Relaxed structures from a DFT study of these cases:
- an O vacancy with added N near the interface of amorphous HfO2 on amorphous InGa3Zn2O8
- an O vacancy near the interface of amorphous HfO2 on amorphous InGa3Zn2O8

They can include metastable forms and reference structures, such as a clean host or a free molecule. Learned potentials proposed many of the starting structures, and made any amorphous part.

A periodic cell (Ga30Hf40In10NO159Zn20, charge -1), relaxed in HSE06:
260
Lattice="11 0 0 0 11 0 0 0 25.96" pbc="T T T"
O 6.307 8.406 0.005
Ga 0.869 4.867 0.166
O 0.627 1.336 0.374
Ga 1.813 9.351 0.562
O 4.51 5.771 0.722
O 4.313 10.992 0.658
O 0.573 8.02 0.795
O 10.269 5.847 0.933
O 3.459 8.475 0.909
Zn 4.763 1.899 0.992
In 9.736 2.446 1.09
O 7.7 9.986 1.315
Zn 7.279 0.865 1.713
O 1.825 5.505 1.659
O 7.177 5.858 1.71
Zn 7.079 7.974 1.786
In 9.764 9.835 1.843
O 1.002 10.356 1.931
Ga 1.378 1.285 2.137
O 6.233 2.599 2.135
Zn 5.738 4.562 2.145
Ga 4.504 9.781 2.098
O 3.133 2.018 2.167
Ga 0.503 6.763 2.257
O 9.031 7.801 2.33
O 0.57 3.017 2.387
In 3.462 6.772 2.437
O 9.335 0.879 2.483
O 8.891 3.726 2.54
Ga 8.887 5.609 2.536
Zn 2.597 3.838 2.667
O 5.221 8.081 2.856
O 5.749 0.052 3.01
O 1.701 7.851 3.135
O 4.205 4.904 3.335
O 3.307 10.169 3.442
O 10.582 5.782 3.535
Zn 7.589 2.829 3.646
Zn 4.011 1.002 3.703
Ga 1.481 9.658 3.722
Ga 0.138 4.055 3.886
O 10.274 9.651 3.977
O 1.152 0.75 4.073
O 8.172 6.065 4.282
In 10.068 0.788 4.53
O 1.876 4.27 4.527
In 9.032 7.965 4.485
Ga 6.724 10.664 4.499
Ga 5.447 7.878 4.708
O 7.091 8.897 4.662
O 3.477 6.899 4.836
O 7.996 0.987 4.947
O 10.209 2.956 5.024
O 6.521 3.641 4.969
Ga 3.429 5.058 5.114
O 3.656 1.952 5.271
Ga 7.213 5.193 5.553
O 1.591 9.294 5.565
O 5.926 6.47 5.742
O 5.874 0.211 6.025
In 1.881 1.25 6.036
Zn 5.054 2.929 6.111
Ga 2.753 8.024 6.082
O 4.549 8.694 6.291
O 9.705 7.9 6.435
O 10.806 0.31 6.565
Zn 0.006 9.302 6.692
Ga 7.454 1.112 6.819
Ga 10.375 3.391 6.806
O 4.034 4.556 6.774
Ga 4.723 10.35 7.129
O 8.015 5.099 7.222
O 10.584 5.164 7.163
O 1.002 2.654 7.304
Zn 5.649 7.259 7.435
O 3.014 10.998 7.382
O 9.056 2.248 7.526
O 6.289 2.37 7.484
Ga 9.147 6.555 7.565
O 2.031 7.426 7.655
O 8.304 10.688 7.777
Ga 9.889 0.609 8.223
Zn 0.948 5.866 8.2
O 7.429 7.548 8.26
O 5.762 10.155 8.604
Ga 4.191 4.713 8.691
O 0.37 9.794 8.657
In 7.715 3.597 8.784
Ga 7.474 9.33 8.835
O 4.523 6.709 8.891
Ga 2.161 10.371 8.901
Zn 1.674 2.723 9.026
Zn 5.388 1.716 9.113
O 3.697 2.94 9.09
O 10.188 6.874 9.167
O 5.975 4.661 9.362
Ga 2.823 7.413 9.399
O 2.362 5.482 9.544
O 3.399 9.193 9.561
O 7.168 1.907 9.828
O 1.873 0.825 9.927
Ga 10.729 8.665 10.022
O 9.859 0.905 10.062
O 9.395 3.909 10.052
In 6.35 6.571 10.176
O 8.933 9.153 10.172
Ga 9.673 5.655 10.501
O 6.459 8.742 10.506
Ga 4.893 9.884 10.545
O 4.707 0.696 10.554
O 1.341 7.851 10.577
O 1.211 3.17 10.829
Ga 8.229 1.147 11
In 3.291 2.056 11.113
Zn 0.456 0.507 11.153
O 8.057 6.042 11.245
Ga 1.894 4.889 11.39
O 0.087 5.468 11.638
O 3.566 4.062 11.687
Ga 7.885 9.089 11.711
O 0.118 9.648 11.827
O 5.194 6.585 11.902
In 10.332 3.153 12.077
O 7.549 10.84 12.153
O 4.572 9.431 12.309
O 8.396 2.15 12.527
Ga 1.186 8.106 12.469
Ga 4.806 4.983 12.58
Zn 7.848 4.714 12.719
O 2.155 6.415 12.786
O 2.997 1.12 12.919
O 0.164 1.336 12.913
Zn 5.692 8.066 13.114
O 6.183 3.992 13.246
O 7.655 8.129 13.193
O 1.262 3.833 13.387
O 10.661 7.539 13.444
Zn 10.43 10.478 13.445
Zn 3.488 10.313 13.537
N 9.498 4.417 13.649
Hf 0.19 5.604 13.807
Hf 7.455 1.016 14.027
O 2.185 8.708 14.01
Hf 1.808 2.124 14.125
O 4.21 5.266 14.356
Zn 9.028 7.662 14.484
Hf 3.164 6.953 14.648
O 8.879 10.797 14.619
O 5.744 1.923 14.928
O 4.969 7.906 14.91
Hf 5.34 3.866 15.243
O 0.303 10.511 15.158
O 6.178 10.504 15.236
O 8.582 2.207 15.331
O 1.617 5.787 15.308
O 3.105 10.838 15.4
O 3.193 2.89 15.497
O 10.044 5.988 15.638
Hf 8.968 4.216 15.724
O 7.072 4.976 15.711
O 0.708 1.93 15.812
Hf 9.98 0.845 16.07
O 8.066 7.985 16.094
Hf 1.614 9.45 16.139
Hf 4.777 0.599 16.261
Hf 6.203 8.759 16.356
O 2.749 7.7 16.573
O 0.016 8.11 16.808
O 10.968 4.042 16.952
Hf 0.63 6.171 17.019
Hf 1.907 2.981 17.174
O 5.306 4.007 17.247
O 4.781 9.782 17.487
O 9.938 10.407 17.526
O 5.517 7.201 17.599
O 6.066 1.179 17.721
O 8.453 4.292 17.724
Hf 9.118 8.495 17.787
O 3.537 1.794 17.871
O 9.608 1.85 17.864
Hf 6.807 5.543 17.87
O 2.145 10.106 17.897
O 2.157 4.844 17.982
O 7.366 9.579 18.027
Hf 3.699 8.083 18.399
O 1.095 1.77 18.633
O 8.232 6.819 18.684
Hf 10.093 3.652 18.84
Hf 5.29 2.773 18.883
O 10.777 5.756 18.885
O 1.722 7.553 19.043
Hf 10.19 0.467 19.229
Hf 2.717 0.481 19.327
Hf 6.576 10.997 19.337
O 6.18 4.66 19.563
O 3.874 6.39 19.625
O 10.133 8.404 19.582
O 6.986 2.071 19.87
Hf 1.813 5.642 19.89
O 4.686 0.935 20.015
O 3.494 9.425 20.018
O 8.486 10.815 20.149
O 0.846 10.736 20.176
O 0.775 3.923 20.308
O 8.911 4.504 20.257
O 9.931 2.091 20.449
Hf 9.469 6.478 20.43
O 4.178 3.435 20.462
Hf 0.927 8.745 20.534
O 6.24 9.803 21.005
O 2.391 1.587 21.147
Hf 4.74 5.327 21.199
Hf 7.603 3.341 21.29
O 0.414 6.771 21.281
O 8.102 7.694 21.339
Hf 0.603 2.338 21.516
O 2.68 5.617 21.732
Hf 8.195 9.631 21.842
Hf 4.433 9.069 21.851
Hf 4.214 2.019 22.037
O 5.322 7.205 21.992
O 10.333 9.475 21.97
O 6.62 4.934 22.056
O 2.328 8.447 22.091
O 6.221 2.18 22.522
O 9.125 5.698 22.458
O 4.245 10.973 22.535
O 8.684 2.847 22.938
O 4.224 3.986 22.922
Hf 7.261 6.697 22.952
O 0.473 3.488 23.135
Hf 1.663 6.786 23.063
O 0.462 0.952 23.234
O 7.254 8.725 23.506
O 8.735 10.761 23.52
Hf 10.728 10.171 23.779
Hf 9.656 4.391 23.875
O 3.174 1.711 24.04
O 0.37 8.214 23.973
O 4.293 8.931 24.012
Hf 7.102 2.227 24.407
O 3.123 6.38 24.397
O 0.328 5.801 24.494
O 5.807 5.99 24.476
Hf 3.939 10.86 24.563
O 6.092 0.322 24.681
Hf 1.272 2.198 24.669
O 8.505 6.567 24.723
Hf 4.149 4.511 24.802
O 1.928 10.291 24.964
O 8.043 3.935 25.077
Hf 7.527 9.984 25.154
O 5.423 3.024 25.409
Hf 10.214 7.365 25.389
Hf 4.653 7.475 25.364
O 10.682 3.506 25.532
O 2.337 3.839 25.469
O 9.639 9.418 25.534
Zn 7.218 5.497 25.809
O 8.218 1.295 25.88

A periodic cell (Ga30Hf40In10O160Zn20), relaxed in r2SCAN:
260
Lattice="11 0 0 0 11 0 0 0 25.96" pbc="T T T"
Ga 0.925 4.902 0.163
O 0.675 1.417 0.442
Ga 1.893 9.381 0.544
O 4.45 10.945 0.624
O 4.607 5.747 0.697
O 0.649 8.04 0.784
O 10.353 5.855 0.934
O 3.521 8.455 0.878
Zn 4.901 1.849 0.974
In 9.756 2.409 1.036
O 7.755 9.951 1.321
O 1.927 5.576 1.622
O 7.286 5.849 1.715
Zn 7.359 0.822 1.79
Zn 7.189 7.954 1.784
In 9.836 9.815 1.876
O 1.067 10.369 1.905
Zn 5.839 4.539 2.05
O 3.265 1.955 2.103
O 6.341 2.596 2.106
Ga 4.628 9.767 2.087
Ga 1.471 1.306 2.181
Zn 2.757 3.837 2.348
Ga 0.578 6.798 2.275
O 9.151 7.767 2.333
In 3.559 6.792 2.422
O 9.39 0.872 2.492
O 0.882 3.132 2.53
O 9.008 3.692 2.489
Ga 9.016 5.562 2.543
O 5.374 8.081 2.782
O 5.847 0.045 3.051
O 1.768 7.857 3.203
O 4.259 4.75 3.252
O 3.394 10.13 3.404
Zn 7.701 2.85 3.603
O 10.725 5.759 3.56
Zn 4.081 0.969 3.688
Ga 1.538 9.69 3.698
Ga 0.412 4.105 4.047
O 10.39 9.61 4.009
O 1.236 0.732 4.057
O 8.308 5.98 4.298
In 10.145 0.769 4.548
In 9.159 7.895 4.533
Ga 6.807 10.624 4.556
O 3.746 6.882 4.665
Ga 5.604 7.829 4.653
O 7.216 8.853 4.68
O 10.371 2.935 5.046
O 8.099 0.899 5.054
O 6.771 3.504 5.083
O 1.967 4.577 5.053
Ga 3.814 4.995 5.069
O 3.729 1.851 5.292
Ga 7.379 5.127 5.613
O 1.748 9.41 5.57
O 6.046 6.382 5.678
Ga 2.875 8.02 5.842
O 5.95 0.146 6.114
In 1.97 1.069 6.097
Zn 5.27 2.647 6.071
O 4.65 8.643 6.288
O 9.851 7.789 6.512
O 10.819 0.253 6.593
Zn 0.11 9.249 6.644
O 4.482 4.366 6.675
Ga 7.562 1.004 6.9
Ga 10.499 3.177 6.867
Zn 1.625 5.1 6.902
O 2.062 7.129 7.214
Ga 4.753 10.279 7.174
O 10.743 4.951 7.263
O 1.159 2.531 7.375
O 8.097 5.171 7.353
Zn 5.772 7.205 7.362
O 3.06 10.907 7.539
O 6.399 2.244 7.648
Ga 9.563 6.343 7.614
O 9.161 2.182 7.699
O 8.298 10.662 8.018
Ga 9.992 0.463 8.348
O 7.225 7.656 8.508
Ga 4.442 4.376 8.593
O 2.568 4.815 8.621
In 7.776 3.536 8.74
O 4.631 6.472 8.748
O 0.313 9.76 8.669
Ga 2.815 6.714 8.834
O 5.631 10.284 8.808
Ga 2.129 10.347 9.029
Zn 1.823 2.947 9.12
Ga 7.373 9.374 9.131
Zn 5.507 1.378 9.302
O 3.948 2.658 9.303
O 10.062 6.85 9.389
O 6.098 4.515 9.685
O 3.189 9.003 9.779
Ga 10.517 8.592 9.956
O 1.901 0.829 10.113
O 7.217 1.895 10.143
O 9.938 0.921 10.242
In 6.271 6.63 10.215
O 1.894 6.713 10.383
O 8.849 9.302 10.397
O 0.732 3.585 10.646
Ga 4.736 9.821 10.639
O 8.823 4.112 10.651
Ga 9.415 5.852 10.869
O 6.315 8.835 10.85
O 4.908 0.587 11.08
Ga 8.268 0.762 11.133
Zn 0.527 0.07 11.25
In 3.359 1.979 11.299
O 0.723 9.093 11.304
Ga 1.516 5.132 11.374
Zn 7.01 3.418 11.513
O 7.97 6.758 11.507
Ga 2.361 8.163 11.497
O 3.052 4.1 11.763
O 4.824 6.595 11.756
In 10.222 2.819 11.879
O 10.837 5.818 12.061
Ga 7.988 8.64 12.098
O 3.788 9.167 12.292
Ga 4.391 5.029 12.516
O 7.915 10.597 12.53
O 8.176 2.091 12.592
O 10.935 0.938 12.839
O 5.821 3.936 12.905
O 2.108 6.773 12.861
Zn 5.25 7.968 13.037
O 2.893 1.036 13.066
O 9.694 8.417 13.152
Zn 9.829 10.278 13.596
Hf 0.052 7.025 13.721
O 6.991 8.256 13.67
O 0.946 3.362 13.8
Zn 3.777 10.389 13.789
O 10.471 3.39 13.947
Hf 7.233 0.978 14.16
Hf 1.398 1.381 14.351
O 4.072 5.338 14.396
O 1.384 8.489 14.493
Zn 7.893 6.886 14.562
O 9.586 5.989 14.69
Hf 2.899 7.015 14.775
O 5.626 2.068 14.932
O 4.537 8.16 14.913
O 5.569 10.639 14.934
Hf 5.507 4.055 15.036
O 0.051 10.759 15.083
O 1.183 5.962 15.234
O 8.383 10.743 15.161
O 8.405 2.332 15.307
O 7.18 5.092 15.303
O 2.69 10.824 15.443
O 2.976 2.457 15.604
Hf 9.207 4.227 15.597
O 0.424 1.923 16.107
Hf 4.388 0.927 16.238
Hf 9.665 0.925 16.231
Hf 5.983 8.943 16.253
Hf 1.139 9.521 16.287
O 7.657 7.655 16.392
O 2.445 7.687 16.721
O 10.666 7.982 16.735
O 10.915 4.265 16.872
O 5.379 4.121 17.035
Hf 1.778 2.997 17.178
Hf 0.786 6.295 17.174
O 4.62 9.922 17.429
O 8.471 4.532 17.465
O 5.299 7.372 17.491
O 5.875 1.288 17.611
O 10.103 10.411 17.582
Hf 6.797 5.821 17.701
Hf 8.928 8.532 17.822
O 7.289 9.799 17.852
O 3.406 1.919 18
O 9.358 1.917 17.971
O 2.151 4.887 18.017
O 2.016 10.099 18.005
Hf 3.568 8.245 18.397
O 0.919 1.887 18.723
Hf 5.278 2.977 18.777
Hf 10.02 3.755 18.822
O 8.112 6.929 18.813
O 10.703 5.812 18.882
O 1.582 7.572 19.04
Hf 6.486 0.143 19.282
Hf 10.139 0.547 19.306
O 6.013 4.954 19.334
Hf 2.674 0.531 19.41
O 10.056 8.463 19.563
O 3.79 6.59 19.68
O 6.94 2.223 19.762
O 4.676 1.004 20.012
Hf 1.779 5.697 19.976
O 3.411 9.547 20.047
O 8.754 4.567 20.093
O 8.405 10.888 20.126
O 0.662 4.011 20.328
O 0.781 10.852 20.294
O 4.21 3.517 20.413
Hf 9.438 6.496 20.445
O 9.802 2.196 20.531
Hf 0.85 8.811 20.557
O 6.197 9.821 20.912
Hf 4.784 5.41 21.108
O 2.394 1.696 21.155
Hf 7.723 3.276 21.323
O 0.397 6.819 21.3
O 8.107 7.713 21.364
Hf 0.572 2.389 21.532
O 2.685 5.616 21.755
Hf 4.418 9.092 21.844
Hf 8.124 9.658 21.827
O 6.674 4.928 21.911
Hf 4.264 2.078 22.003
O 5.349 7.226 22.006
O 10.287 9.476 21.952
O 2.322 8.476 22.066
O 9.137 5.607 22.377
O 4.259 0.006 22.501
O 6.298 2.168 22.467
O 4.307 4.02 22.88
Hf 7.274 6.67 22.936
O 8.753 2.832 23.004
O 0.535 3.52 23.147
Hf 1.704 6.816 23.087
O 0.451 0.98 23.243
O 7.26 8.719 23.497
O 8.713 10.795 23.48
Hf 10.697 10.194 23.755
Hf 9.683 4.438 23.926
O 3.228 1.764 24.015
O 0.411 8.26 23.974
O 4.311 8.952 23.996
Hf 7.169 2.195 24.403
O 5.875 5.966 24.443
O 3.176 6.383 24.387
O 0.371 5.832 24.482
Hf 3.988 10.898 24.543
O 6.128 0.323 24.616
Hf 1.325 2.199 24.68
O 8.604 6.487 24.66
Hf 4.214 4.493 24.776
O 1.978 10.381 24.971
O 8.094 3.908 25.131
Hf 7.547 9.986 25.164
Hf 4.711 7.483 25.341
O 5.485 3.003 25.372
Hf 10.262 7.396 25.402
O 10.743 3.527 25.529
O 2.399 3.847 25.5
O 9.647 9.419 25.486
Zn 7.269 5.504 25.812
O 8.257 1.225 25.859
O 6.393 8.364 25.932
